Relaxed surfaces of La2Ga4O9 (Pbam)

Miller indices refer to the conventional cell with roughly a = 7.8 Å, b = 8.8 Å, c = 6.0 Å. A slab's termination, or an adsorbate's site, needn't be the most stable one. Unless it was free, the lattice is the bulk crystal's, which may come from another functional.

A (021) slab (40 Ga, 20 La and 90 O atoms), relaxed in r2SCAN+rVV10 with the first 58 atoms held:
150
Lattice="7.7154 0 0 0 14.5644 0 0 0 35.2782" pbc="T T F"
La 1.154 6.785 14.646
La 2.704 14.067 14.646
O 1.114 3.171 14.683
O 2.743 10.453 14.683
O 6.921 5.142 14.78
O 4.652 12.424 14.78
Ga 0 1.632 15.01
Ga 3.858 8.914 15.01
O 3.064 5.454 15.203
O 0.794 12.737 15.203
Ga 2.772 3.641 15.319
Ga 1.085 10.923 15.319
O 6.463 0.169 15.548
O 5.11 7.451 15.548
O 1.252 0.688 16.25
O 2.606 7.97 16.25
Ga 6.63 4.498 16.48
Ga 4.943 11.78 16.48
O 6.921 2.684 16.595
O 4.652 9.967 16.595
Ga 3.858 6.507 16.788
Ga 0 13.789 16.788
O 3.064 2.997 17.018
O 0.794 10.279 17.018
O 4.972 4.968 17.115
O 6.601 12.25 17.115
La 5.012 1.354 17.152
La 6.561 8.636 17.152
O 0 5.354 17.639
O 3.858 12.637 17.639
La 1.154 2.073 18.126
La 2.704 9.355 18.126
O 2.743 5.741 18.163
O 1.114 13.024 18.163
O 6.921 0.43 18.26
O 4.652 7.712 18.26
Ga 3.858 4.202 18.49
Ga 0 11.484 18.49
O 3.064 0.742 18.683
O 0.794 8.025 18.683
Ga 1.085 6.211 18.799
Ga 2.772 13.493 18.799
O 5.11 2.739 19.028
O 6.463 10.021 19.028
O 2.606 3.258 19.73
O 1.252 10.54 19.73
Ga 4.943 7.068 19.96
Ga 6.63 14.351 19.96
O 4.652 5.255 20.075
O 6.921 12.537 20.075
Ga 3.858 1.795 20.268
Ga 0 9.077 20.268
O 0.794 5.567 20.498
O 3.064 12.849 20.498
O 4.972 0.256 20.595
La 6.561 3.924 20.632
O 6.601 7.538 20.595
La 5.012 11.206 20.632
O 3.121 2.491 9.171
O 0.737 9.773 9.171
O 4.718 5.054 9.473
O 6.855 12.336 9.473
O 5.674 1.154 9.63
O 5.9 8.436 9.63
Ga 3.772 0.945 9.747
Ga 0.086 8.228 9.747
O 7.29 6.31 9.895
O 4.283 13.592 9.895
Ga 5.354 6.681 9.973
Ga 6.219 13.963 9.973
La 6.168 3.41 10.28
La 5.405 10.692 10.28
La 2.667 4.121 10.595
La 1.191 11.403 10.595
O 2.542 0.427 11.104
O 1.315 7.709 11.104
O 0.643 2.771 11.273
O 3.214 10.054 11.273
O 4.181 6.935 11.381
O 7.392 14.217 11.381
Ga 0.112 6.309 11.722
Ga 3.745 13.591 11.722
Ga 0.898 1.017 11.776
O 4.326 3.131 11.824
Ga 2.959 8.299 11.776
O 7.248 10.413 11.824
O 6.534 4.893 12.095
O 5.039 12.175 12.095
O 1.343 5.253 12.677
O 2.515 12.535 12.677
O 4.633 0.177 12.945
O 6.94 7.459 12.945
Ga 4.819 2.02 13.209
Ga 6.755 9.302 13.209
Ga 7.688 3.964 13.36
Ga 3.885 11.246 13.36
O 0.895 0.545 13.569
O 6.596 2.394 13.572
La 4.928 6.109 13.588
O 2.963 7.827 13.569
O 4.977 9.676 13.572
La 6.645 13.392 13.588
O 3.84 2.19 14.72
O 0.018 9.472 14.72
O 7.698 1.237 20.558
O 3.876 8.519 20.558
O 2.739 1.033 21.706
O 4.752 2.882 21.709
La 2.787 4.6 21.691
O 1.119 8.315 21.706
O 6.821 10.164 21.709
La 1.07 11.882 21.691
Ga 0.027 6.745 21.919
Ga 3.831 14.027 21.919
Ga 0.961 1.407 22.069
Ga 2.897 8.689 22.069
O 0.776 3.25 22.333
O 3.082 10.532 22.333
O 6.373 5.456 22.601
O 5.2 12.739 22.601
O 1.182 5.816 23.183
O 2.676 13.098 23.183
O 0.468 0.296 23.454
Ga 4.756 2.41 23.502
O 3.39 7.578 23.454
Ga 6.817 9.692 23.502
Ga 7.603 4.4 23.556
Ga 3.97 11.682 23.556
O 3.535 3.774 23.897
O 0.323 11.056 23.897
O 4.501 0.655 24.005
O 7.072 7.938 24.005
O 6.4 3 24.175
O 5.173 10.282 24.175
La 5.048 6.588 24.684
La 6.525 13.87 24.684
La 2.31 0.017 24.998
La 1.548 7.299 24.998
Ga 2.361 4.028 25.305
Ga 1.497 11.31 25.305
O 0.425 4.399 25.383
O 3.433 11.681 25.383
Ga 7.63 2.481 25.531
Ga 3.943 9.764 25.531
O 1.816 2.273 25.648
O 2.042 9.555 25.648
O 2.997 5.655 25.805
O 0.86 12.937 25.805
O 6.978 0.936 26.107
O 4.595 8.218 26.107

A (101) slab (24 Ga, 12 La and 54 O atoms), relaxed in r2SCAN+rVV10 with the first 36 atoms held:
90
Lattice="8.6525 0 0 0 9.6872 0 0 0 29.5859" pbc="T T F"
O 2.426 0.255 12.03
O 0.437 2.545 12.051
Ga 4.326 9.252 12.435
Ga 0 4.447 12.485
La 7.095 1.389 12.929
O 4.763 1.467 12.869
O 6.752 3.757 12.89
Ga 2.885 6.178 12.97
O 8.001 6.201 12.953
O 6.226 8.677 12.991
O 4.326 5.313 13.627
O 2.426 1.95 14.262
O 0.651 4.426 14.301
Ga 5.768 4.449 14.283
La 1.557 9.238 14.324
O 1.9 6.87 14.363
O 3.89 9.16 14.384
Ga 4.326 1.374 14.818
Ga 0 6.18 14.768
O 6.226 0.684 15.223
O 8.216 8.082 15.202
Ga 1.441 3.105 15.303
O 4.978 3.128 15.285
O 6.752 5.604 15.323
La 5.884 8.004 15.261
O 0 2.241 15.959
O 3.675 1.353 16.633
Ga 7.211 1.376 16.616
O 1.9 8.564 16.595
O 2.426 3.797 16.696
O 0.437 6.087 16.717
La 2.769 6.165 16.657
Ga 4.326 3.107 17.1
Ga 0 7.989 17.151
O 4.763 5.009 17.535
O 6.752 7.299 17.556
O 0.382 1.992 7.295
O 6.407 0.17 7.885
O 3.523 1.205 7.94
La 6.733 7.394 8.079
O 6.709 5.284 8.152
Ga 7.694 1.317 8.305
Ga 1.855 1.629 8.314
O 4.519 7.919 8.339
Ga 4.703 0.081 8.666
O 0.619 0.703 9.533
O 1.924 3.021 9.625
La 1.71 5.466 9.58
O 7.078 2.323 9.748
O 1.941 7.779 9.85
O 3.931 5.656 9.927
La 6.075 4.665 10.146
Ga 3.902 7.56 10.122
Ga 0.158 2.729 10.255
O 6.78 7.037 10.352
O 4.655 9.374 10.489
O 8.414 4.586 10.56
Ga 1.289 9.191 10.814
O 1.932 4.979 11.926
O 3.697 7.513 12.01
Ga 7.354 7.633 11.981
La 2.862 2.642 12.079
O 8.601 9.017 12.053
La 7.188 4.912 17.507
O 4.275 8.224 17.533
O 8.023 0.041 17.576
Ga 3.028 9.608 17.605
O 6.259 2.575 17.66
Ga 5.615 8.05 18.772
O 4.088 2.968 19.026
O 0.329 7.868 19.096
O 2.454 0.517 19.234
Ga 4.484 4.825 19.331
La 1.748 2.889 19.44
Ga 8.229 9.681 19.463
O 8.257 1.898 19.659
O 6.267 9.463 19.736
O 2.752 5.231 19.838
La 6.036 2.088 20.006
O 6.25 4.533 19.961
O 4.945 6.851 20.053
Ga 0.377 7.473 20.92
O 0.192 9.323 21.247
Ga 6.182 5.925 21.272
Ga 3.367 6.237 21.281
O 2.382 2.27 21.434
La 2.407 0.16 21.507
O 7.849 6.349 21.646
O 2.08 7.384 21.701
O 4.708 5.562 22.291

A (100) slab (32 Ga, 16 La and 72 O atoms), relaxed in r2SCAN+rVV10 with the first 54 atoms held:
120
Lattice="8.6525 0 0 0 11.7156 0 0 0 31.0709" pbc="T T F"
O 2.426 1.401 12.472
O 2.426 4.456 12.472
O 2.426 7.259 12.472
O 2.426 10.314 12.472
La 7.095 0 12.832
Ga 1.441 2.929 12.763
O 4.978 2.929 12.792
La 7.095 5.858 12.832
Ga 1.441 8.787 12.763
O 4.978 8.787 12.792
O 4.763 0 12.93
O 4.763 5.858 12.93
O 0.437 0 14.283
O 0.437 5.858 14.283
La 2.769 0 14.381
O 0.651 2.929 14.421
Ga 5.768 2.929 14.45
La 2.769 5.858 14.381
O 0.651 8.787 14.421
Ga 5.768 8.787 14.45
O 6.752 1.401 14.741
O 6.752 4.456 14.741
O 6.752 7.259 14.741
O 6.752 10.314 14.741
Ga 0 1.496 15.535
O 4.326 2.929 15.535
Ga 0 4.362 15.535
Ga 0 7.354 15.535
O 4.326 8.787 15.535
Ga 0 10.219 15.535
O 1.9 1.401 16.33
O 1.9 4.456 16.33
O 1.9 7.259 16.33
O 1.9 10.314 16.33
Ga 2.885 2.929 16.621
O 8.001 2.929 16.65
Ga 2.885 8.787 16.621
O 8.001 8.787 16.65
La 5.884 0 16.69
La 5.884 5.858 16.69
O 8.216 0 16.788
O 8.216 5.858 16.788
O 3.89 0 18.141
O 3.89 5.858 18.141
La 1.557 0 18.239
La 1.557 5.858 18.239
O 3.675 2.929 18.279
Ga 7.211 2.929 18.308
O 3.675 8.787 18.279
Ga 7.211 8.787 18.308
O 6.226 1.401 18.599
O 6.226 4.456 18.599
O 6.226 7.259 18.599
O 6.226 10.314 18.599
O 7.152 6.455 7.725
O 5.149 2.436 8.263
Ga 8.12 7.732 8.41
O 2.069 1.339 8.489
O 2.07 3.883 8.451
Ga 0.659 2.54 8.592
O 1.853 10.061 8.732
Ga 3.422 2.568 8.772
La 5.867 4.999 8.774
O 7.951 3.752 8.935
O 7.464 9.311 8.89
La 6.007 0.238 9.108
O 1.107 7.235 9.163
O 8.23 1.206 9.476
Ga 2.305 8.568 9.489
La 1.659 5.151 10.319
La 1.521 11.546 10.314
O 3.923 0.063 10.414
O 3.945 5.805 10.379
O 3.811 8.699 10.452
Ga 7.338 2.86 10.554
O 3.617 2.979 10.581
Ga 7.155 8.941 10.715
O 6.259 4.383 10.95
O 6.214 1.476 11.045
O 6.457 7.269 10.954
O 6.14 10.442 10.966
O 0.185 3.382 11.499
Ga 4.367 7.298 11.644
O 0.099 9.391 11.561
Ga 4.265 1.508 11.72
Ga 4.388 4.36 11.711
Ga 4.297 10.251 11.705
Ga 4.355 1.464 19.366
Ga 4.285 4.417 19.427
Ga 4.265 7.356 19.36
Ga 4.388 10.208 19.351
O 8.554 2.324 19.51
O 8.468 8.333 19.572
O 2.439 10.24 20.026
O 2.513 1.274 20.105
O 2.196 4.447 20.117
O 2.394 7.332 20.121
Ga 1.498 2.774 20.356
O 5.035 8.737 20.49
Ga 1.315 8.855 20.517
O 4.841 3.017 20.619
O 4.708 5.91 20.692
O 4.729 11.652 20.656
La 7.132 0.169 20.756
La 6.994 6.565 20.751
Ga 6.348 3.147 21.581
O 0.423 10.509 21.595
O 7.545 4.48 21.907
La 2.646 11.477 21.963
O 0.702 7.964 22.136
O 1.189 2.405 22.181
O 6.799 1.654 22.339
La 2.786 6.716 22.297
Ga 5.231 9.147 22.298
Ga 7.993 9.175 22.479
O 6.583 7.833 22.62
O 6.583 10.377 22.582
Ga 0.533 3.983 22.661
O 3.503 9.28 22.808
O 1.501 5.26 23.346

A (010) slab (24 Ga, 12 La and 54 O atoms), relaxed in r2SCAN+rVV10 with the first 38 atoms held:
90
Lattice="5.8578 0 0 0 7.7154 0 0 0 42.8088" pbc="T T F"
Ga 2.929 1.085 16.356
La 0 6.561 16.472
O 1.401 4.652 16.815
O 4.456 4.652 16.815
O 1.401 0.794 17.341
O 4.456 0.794 17.341
La 0 2.704 17.684
Ga 2.929 4.943 17.8
O 2.929 6.601 18.59
O 0 6.463 18.805
Ga 1.496 0 19.241
Ga 4.362 0 19.241
O 2.929 3.858 19.241
O 0 1.252 19.678
O 2.929 1.114 19.893
Ga 2.929 2.772 20.683
La 0 5.012 20.799
O 1.401 6.921 21.141
O 4.456 6.921 21.141
O 1.401 3.064 21.667
O 4.456 3.064 21.667
La 0 1.154 22.01
Ga 2.929 6.63 22.126
O 2.929 4.972 22.916
O 0 5.11 23.131
O 2.929 0 23.568
Ga 1.496 3.858 23.568
Ga 4.362 3.858 23.568
O 0 2.606 24.004
O 2.929 2.743 24.219
Ga 2.929 1.085 25.009
La 0 6.561 25.125
O 1.401 4.652 25.468
O 4.456 4.652 25.468
O 1.401 0.794 25.994
O 4.456 0.794 25.994
La 0 2.704 26.336
Ga 2.929 4.943 26.452
La 0 5.93 7.912
O 1.509 4.615 8.418
O 4.349 4.615 8.418
Ga 2.929 5.063 9.429
O 2.929 6.984 9.723
O 0 6.65 10.095
Ga 1.487 0.094 10.76
Ga 4.371 0.094 10.76
O 0 1.279 11.041
O 2.929 1.338 11.15
O 2.929 4.537 11.172
La 0 4.925 12.04
Ga 2.929 2.94 12.058
O 1.419 6.945 12.479
O 4.439 6.945 12.479
O 1.386 3.06 13.056
O 4.472 3.06 13.056
La 0 1.179 13.408
Ga 2.929 6.594 13.482
O 2.929 4.975 14.304
O 0 5.117 14.432
O 2.929 0.013 14.895
Ga 1.489 3.87 14.923
Ga 4.369 3.87 14.923
O 0 2.614 15.374
O 2.929 2.747 15.578
O 2.929 6.605 27.23
O 0 6.472 27.435
Ga 1.489 0.012 27.886
Ga 4.369 0.012 27.886
O 2.929 3.871 27.913
O 0 1.259 28.376
O 2.929 1.117 28.504
Ga 2.929 2.736 29.327
La 0 5.037 29.401
O 1.386 6.918 29.753
O 4.472 6.918 29.753
O 1.419 3.087 30.33
O 4.439 3.087 30.33
La 0 1.067 30.769
Ga 2.929 6.797 30.751
O 2.929 0.679 31.636
O 2.929 5.195 31.659
O 0 5.137 31.768
Ga 1.487 3.952 32.049
Ga 4.371 3.952 32.049
O 0 2.793 32.714
O 2.929 3.126 33.085
Ga 2.929 1.206 33.379
O 1.509 0.757 34.39
O 4.349 0.757 34.39
La 0 2.072 34.897

A (101) slab (40 Ga, 20 La and 90 O atoms), relaxed in r2SCAN+rVV10 with the first 58 atoms held:
150
Lattice="8.6525 0 0 0 9.6872 0 0 0 38.9169" pbc="T T F"
O 6.226 0.684 15.223
O 8.216 8.082 15.202
Ga 1.441 3.105 15.303
O 4.978 3.128 15.285
O 6.752 5.604 15.323
La 5.884 8.004 15.261
O 0 2.241 15.959
O 3.675 1.353 16.633
Ga 7.211 1.376 16.616
O 1.9 8.564 16.595
O 2.426 3.797 16.696
O 0.437 6.087 16.717
La 2.769 6.165 16.657
Ga 4.326 3.107 17.1
Ga 0 7.989 17.151
O 4.763 5.009 17.535
Ga 2.885 0.033 17.636
O 8.001 0.056 17.618
La 7.095 4.931 17.594
O 6.752 7.299 17.556
O 6.226 2.532 17.656
O 4.326 8.855 18.292
O 2.426 5.492 18.928
Ga 5.768 7.991 18.948
O 1.9 0.724 19.028
O 3.89 3.015 19.049
La 1.557 3.093 18.99
O 0.651 7.968 18.966
Ga 0 0.035 19.433
Ga 4.326 4.917 19.484
La 5.884 1.859 19.927
O 8.216 1.937 19.868
O 6.226 4.227 19.888
Ga 1.441 6.647 19.968
O 4.978 6.671 19.951
O 6.752 9.147 19.989
O 0 5.783 20.625
La 2.769 0.02 21.323
O 1.9 2.419 21.261
O 3.675 4.895 21.299
Ga 7.211 4.918 21.281
O 2.426 7.339 21.361
O 0.437 9.629 21.382
Ga 0 1.844 21.816
Ga 4.326 6.649 21.766
O 6.752 1.154 22.221
O 4.763 8.551 22.2
Ga 2.885 3.575 22.301
O 8.001 3.598 22.284
O 6.226 6.074 22.322
La 7.095 8.473 22.26
O 4.326 2.71 22.958
O 0.651 1.823 23.631
Ga 5.768 1.846 23.614
O 2.426 9.034 23.593
O 1.9 4.267 23.694
La 1.557 6.635 23.655
O 3.89 6.557 23.715
O 0.495 1.987 7.304
O 6.491 0.248 7.903
La 6.797 7.472 8.023
O 3.621 1.382 8.071
O 7.007 5.352 8.123
Ga 7.792 1.381 8.324
O 4.586 8.023 8.263
Ga 1.914 1.687 8.4
Ga 4.779 0.161 8.664
O 0.653 0.732 9.593
O 7.148 2.389 9.747
O 4.05 5.717 9.714
O 1.897 3.026 9.762
La 1.778 5.462 9.795
O 1.988 7.797 9.862
La 6.157 4.697 10.011
Ga 3.969 7.586 10.042
O 6.817 7.08 10.297
Ga 0.167 2.695 10.465
O 4.672 9.38 10.467
O 8.472 4.565 10.805
Ga 1.298 9.177 10.836
Ga 7.311 7.661 11.948
O 2.467 0.235 12.035
O 2.416 4.888 11.997
O 3.808 7.44 11.964
La 2.887 2.594 12.086
O 8.578 9.029 12.06
O 0.361 2.459 12.286
Ga 4.299 9.231 12.393
Ga 8.339 4.418 12.678
O 6.515 3.816 12.842
O 4.792 1.442 12.857
O 6.112 8.675 12.926
La 7.048 1.271 13.016
O 7.98 6.274 12.952
Ga 3.024 6.219 13.094
O 2.459 1.976 14.283
O 0.62 4.438 14.296
Ga 5.639 4.551 14.33
O 1.805 6.921 14.281
La 1.512 9.269 14.316
O 4.289 5.823 14.378
O 3.874 9.183 14.378
Ga 4.314 1.348 14.839
Ga 0.004 6.225 14.778
Ga 8.641 3.603 24.078
Ga 4.33 8.414 24.139
O 8.2 5.455 24.539
O 8.615 8.816 24.539
Ga 1.312 0.4 24.587
O 4.946 0.513 24.621
O 6.785 2.975 24.634
La 5.839 5.369 24.601
O 6.131 7.717 24.636
Ga 7.35 8.419 25.822
La 2.722 3.68 25.901
O 1.786 5.963 25.991
O 3.654 8.364 25.965
O 2.189 1.135 26.075
O 0.466 3.509 26.06
Ga 4.013 0.534 26.239
Ga 8.625 5.408 26.524
O 4.687 2.492 26.631
La 7.213 2.357 26.831
O 6.743 0.064 26.92
O 6.794 4.717 26.882
O 4.252 5.609 26.857
Ga 2.985 6.977 26.968
O 8.134 7.199 26.953
O 4.145 0.386 28.112
Ga 5.625 5.462 28.081
Ga 4.494 2.256 28.452
O 0.346 5.258 28.45
O 2.49 7.559 28.619
La 1.831 0.255 28.906
Ga 8.295 7.052 28.874
O 6.314 6.841 29.055
La 6.105 9.176 29.122
O 6.223 1.925 29.155
O 2.822 2.563 29.17
O 8.376 8.921 29.203
O 4.979 4.219 29.324
Ga 0.453 4.79 30.252
Ga 6.24 3.264 30.517
Ga 3.466 3.57 30.593
O 0.26 6.615 30.654
O 7.947 3.569 30.846
O 2.681 9.286 30.794
La 2.471 7.166 30.894
O 2.165 4.704 31.013
O 4.822 2.964 31.613
